Relaxed structures: Fd-3m C(111) on Fm-3m Mg2Si(111)

3 cells of C(111) on 1 of Mg2Si(111), with [11-2] along [10-1]; the film is strained by +2.6% and +2.6% in the plane and −0.2% along its normal. The learned potential PET-MAD placed the film on the substrate, for up to three pairs of terminations. DFT then relaxed up to 6 Å on each side of the interface, with the rest of the substrate held and the rest of the film rigid, and the same atoms of each slab alone.

The interface (C42H3Mg14Si7), relaxed in r2SCAN+rVV10:
66
Lattice="4.4702 0 0 -2.2351 3.8713 0 0 0 51.84" pbc="T T F"
Mg 0 2.584 6.681
Si 0 0.001 7.36
Mg 2.236 1.291 8.351
Mg 0.001 0.001 10.13
Si 2.236 1.291 11.063
Mg 0 2.581 11.959
Mg 2.235 1.29 13.784
Si 0 2.581 14.696
Mg 0 0 15.609
Mg 0 2.581 17.434
Si 0 0 18.346
Mg 2.235 1.29 19.259
Mg 0 0 21.084
Si 2.235 1.29 21.996
Mg 0 2.581 22.909
Mg 2.235 1.29 24.734
Si 0 2.582 25.636
Mg 4.466 0.003 26.557
Mg -0.016 2.59 28.351
Si 4.448 0.013 29.296
Mg 2.216 1.302 29.306
C 4.46 0.007 31.324
C 2.226 1.296 31.394
C -0.01 2.587 31.437
C 1.489 0.005 31.813
C 3.711 1.305 31.816
C 1.474 2.579 31.809
C 3.719 1.293 33.402
C 1.476 2.589 33.401
C -0.76 3.87 33.401
C 2.967 0.003 33.901
C 0.734 1.295 33.901
C 2.969 2.583 33.901
C 2.968 0.003 35.445
C 0.733 1.294 35.445
C 2.968 2.584 35.445
C 4.458 0.003 35.958
C 2.223 1.294 35.958
C -0.012 2.584 35.958
C 4.458 0.003 37.495
C 2.223 1.294 37.495
C -0.012 2.584 37.495
C 1.478 0.003 38.008
C 3.713 1.294 38.008
C 1.478 2.584 38.008
C 1.478 0.003 39.545
C 3.713 1.294 39.545
C 1.478 2.584 39.545
C 2.968 0.003 40.057
C 0.733 1.294 40.057
C 2.968 2.584 40.057
C 2.968 0.003 41.591
C 0.733 1.293 41.591
C 2.968 2.583 41.591
C 4.459 0.003 42.101
C 2.224 1.293 42.101
C -0.012 2.583 42.101
C 4.459 0.002 43.641
C 2.224 1.293 43.641
C -0.011 2.583 43.641
C 1.479 0.002 44.122
C 3.714 1.293 44.122
C 1.479 2.583 44.122
H 1.48 0.002 45.221
H 3.715 1.293 45.221
H 1.48 2.583 45.221

The strained slab of Fd-3m C(111) alone (C42H3), relaxed in r2SCAN+rVV10:
45
Lattice="4.4702 0 0 -2.2351 3.8713 0 0 0 28" pbc="T T F"
C 1.198 0.498 7.002
C -0.217 0.436 7.106
C 1.961 1.695 7.1
C 3.463 1.662 7.549
C 1.294 2.987 7.558
C -0.329 3.146 7.609
C 3.656 1.328 9.165
C 1.486 2.658 9.164
C -0.681 3.753 9.158
C 0.736 1.299 9.587
C 2.974 0.015 9.706
C 2.964 2.59 9.705
C 2.969 0.013 11.218
C 0.733 1.303 11.218
C 2.969 2.594 11.218
C 4.459 0.013 11.73
C 2.224 1.303 11.73
C -0.011 2.594 11.73
C 4.459 0.013 13.268
C 2.224 1.303 13.268
C -0.011 2.594 13.268
C 1.478 0.013 13.78
C 3.714 1.303 13.78
C 1.479 2.594 13.78
C 1.478 0.013 15.317
C 3.714 1.303 15.317
C 1.479 2.594 15.317
C 2.969 0.013 15.83
C 0.733 1.303 15.83
C 2.969 2.594 15.83
C 2.969 0.012 17.363
C 0.734 1.303 17.363
C 2.969 2.593 17.363
C 4.459 0.012 17.874
C 2.224 1.303 17.874
C -0.011 2.593 17.874
C 4.46 0.012 19.413
C 2.225 1.302 19.413
C -0.01 2.593 19.413
C 1.48 0.012 19.894
C 3.715 1.302 19.894
C 1.48 2.593 19.894
H 1.481 0.012 20.993
H 3.716 1.302 20.993
H 1.481 2.593 20.993
